Relaxed crystal structures

GeAs4Te7 (P-3m1), relaxed in r2SCAN:
{"group": "P-3m1", "cell": {"a": 4.09, "c": 23.961}, "sites": [["Ge", "1a", 0, 0, 0], ["As", "2d", "1/3", "2/3", 0.1516], ["As", "2d", "1/3", "2/3", 0.423], ["Te", "1b", 0, 0, 0.5], ["Te", "2c", 0, 0, 0.2166], ["Te", "2d", "1/3", "2/3", 0.6428], ["Te", "2d", "1/3", "2/3", 0.9266]]}
